Relaxed point defects in Nb2IrAl3 (P63/mmc)

Each is one defect in a periodic cell, named by the atoms that it adds and removes. Nearby atoms may have rearranged, and its site needn't be the most stable one. Unless it was free, the lattice is the bulk crystal's, which may come from another functional.

One Nb vacancy (Al24Ir8Nb15), relaxed in r2SCAN:
47
Lattice="-5.1795 0 7.9816 -5.1795 0 -7.9816 5.1795 -8.9711 0" pbc="T T T"
Al -1.329 -8.243 -5.999
Al -2.625 -6.004 -6.005
Al -3.907 -3.727 -5.985
Al -5.179 -1.52 -5.978
Nb -2.586 -1.492 -4.565
Nb 0 -5.989 -4.423
Ir 0 -8.936 -3.994
Ir -2.549 -4.499 -4.011
Nb -2.578 -7.457 -3.4
Nb -5.179 -3.006 -3.388
Al 0 -7.446 -1.966
Al -3.89 -5.236 -2.029
Al -1.261 -5.242 -1.979
Al 1.261 -5.242 -1.979
Al -2.582 -2.97 -2.013
Al -6.493 -0.761 -2.004
Al -3.866 -0.761 -2.004
Al -1.313 -0.77 -2.008
Nb -2.643 -7.453 -0.557
Nb 2.643 -7.453 -0.557
Nb -5.179 -3.044 -0.573
Nb 0 -2.985 -0.565
Ir -7.747 -4.491 -0.014
Ir -2.612 -4.491 -0.014
Ir -5.179 -0.013 -0.005
Nb 0 -5.982 0.596
Nb -7.776 -1.493 0.59
Nb -2.583 -1.493 0.59
Al -3.85 -8.243 1.983
Al -1.315 -8.214 1.985
Al 1.315 -8.214 1.985
Al -2.555 -6.004 1.977
Al -6.471 -3.697 1.969
Al -3.888 -3.697 1.969
Al -1.273 -3.727 1.997
Al -5.179 -1.524 1.978
Nb 0 -5.987 3.43
Nb -2.594 -1.492 3.417
Ir -2.63 -4.499 3.971
Ir -5.179 -0.016 3.972
Nb -5.179 -3.023 4.546
Nb -2.601 -7.457 4.582
Al 0 -7.468 5.956
Al -1.289 -5.236 5.952
Al -2.597 -2.97 5.969
Al -3.867 -0.77 5.974
Ir 0 -8.956 7.965

One Ir vacancy (Al24Ir7Nb16), relaxed in r2SCAN:
47
Lattice="-5.1795 0 7.9816 -5.1795 0 -7.9816 5.1795 -8.9711 0" pbc="T T T"
Al -1.315 -8.219 -6.127
Al -5.179 -1.511 -6.131
Al -2.587 -6.009 -5.984
Al -3.903 -3.719 -5.988
Nb 0 -6.012 -4.595
Nb -2.621 -1.482 -4.572
Ir 0 -8.967 -4.079
Ir -2.587 -4.486 -3.991
Nb -2.621 -7.489 -3.409
Nb -5.179 -2.995 -3.44
Al 0 -7.467 -2.035
Al -3.903 -5.252 -1.994
Al -1.275 -5.249 -2.005
Al 1.275 -5.249 -2.005
Al -2.587 -2.962 -1.997
Al -6.488 -0.746 -2.027
Al -3.87 -0.746 -2.027
Al -1.315 -0.752 -1.855
Nb -2.54 -7.459 -0.574
Nb 2.54 -7.459 -0.574
Nb -5.179 -2.98 -0.58
Nb 0 -3.04 -0.579
Ir -2.59 -4.486 0
Ir 2.59 -4.486 0
Ir -5.179 0 0
Nb 0 -5.991 0.58
Nb -5.179 -5.931 0.579
Nb -7.72 -1.512 0.574
Nb -2.639 -1.512 0.574
Al -3.865 -8.219 1.855
Al -1.309 -8.225 2.027
Al 1.309 -8.225 2.027
Al -2.593 -6.009 1.997
Al -6.455 -3.722 2.005
Al -3.904 -3.722 2.005
Al -1.276 -3.719 1.994
Al -5.179 -1.504 2.035
Nb 0 -5.976 3.44
Nb -2.558 -1.482 3.409
Ir -2.592 -4.486 3.991
Ir -5.179 -0.004 4.079
Nb -2.558 -7.489 4.572
Nb -5.179 -2.959 4.595
Al -1.276 -5.252 5.988
Al -2.593 -2.962 5.984
Al 0 -7.46 6.131
Al -3.865 -0.752 6.127

One Al vacancy (Al23Ir8Nb16), relaxed in r2SCAN:
47
Lattice="-5.1795 0 7.9816 -5.1795 0 -7.9816 5.1795 -8.9711 0" pbc="T T T"
Al -1.307 -8.203 -5.986
Al -2.59 -5.986 -5.986
Al -3.912 -3.715 -5.986
Al -5.183 -1.511 -5.986
Nb -0.023 -5.959 -4.555
Nb -2.59 -1.483 -4.572
Ir 0.035 -8.958 -3.996
Ir -2.59 -4.448 -3.98
Nb -2.59 -7.493 -3.41
Nb -5.165 -2.982 -3.413
Al 0 -7.461 -1.995
Al -3.91 -5.245 -2.019
Al -1.269 -5.245 -2.019
Al 1.269 -5.245 -1.972
Al -6.493 -0.771 -2.021
Al -3.866 -0.771 -1.97
Al -1.313 -0.771 -1.97
Al -2.59 -3.004 -1.885
Nb -2.59 -7.454 -0.595
Nb 2.59 -7.493 -0.581
Nb -5.194 -2.982 -0.578
Nb 0.014 -2.982 -0.578
Ir -5.145 -8.958 0.006
Ir -0.035 -8.958 0.006
Ir -2.59 -4.685 0.036
Ir -7.769 -4.448 -0.011
Nb -5.202 -5.959 0.564
Nb 0.023 -5.959 0.564
Nb -7.769 -1.483 0.581
Nb -2.59 -1.503 0.584
Al 1.307 -8.203 1.995
Al -3.852 -8.085 1.995
Al -1.328 -8.085 1.995
Al -3.88 -3.798 1.995
Al -1.299 -3.798 1.995
Al -6.447 -3.715 1.995
Al -5.176 -1.511 1.995
Nb 0.023 -5.959 3.427
Nb -2.59 -1.503 3.407
Ir -0.035 -8.958 3.985
Ir -2.59 -4.685 3.954
Nb -2.59 -7.454 4.586
Nb -5.194 -2.982 4.569
Al -2.59 -3.004 5.876
Al 0 -7.461 5.986
Al -1.269 -5.245 6.01
Al -3.866 -0.771 5.961
